Relaxed crystal structures

HgCd2S3 (I-4m2), relaxed in r2SCAN+rVV10:
{"group": "I-4m2", "cell": {"a": 4.149, "c": 17.56}, "sites": [["Hg", "2a", 0, 0, 0], ["Cd", "4e", 0, 0, 0.3328], ["S", "4f", 0, 0.5, 0.0847], ["S", "2d", 0, 0.5, 0.75]]}
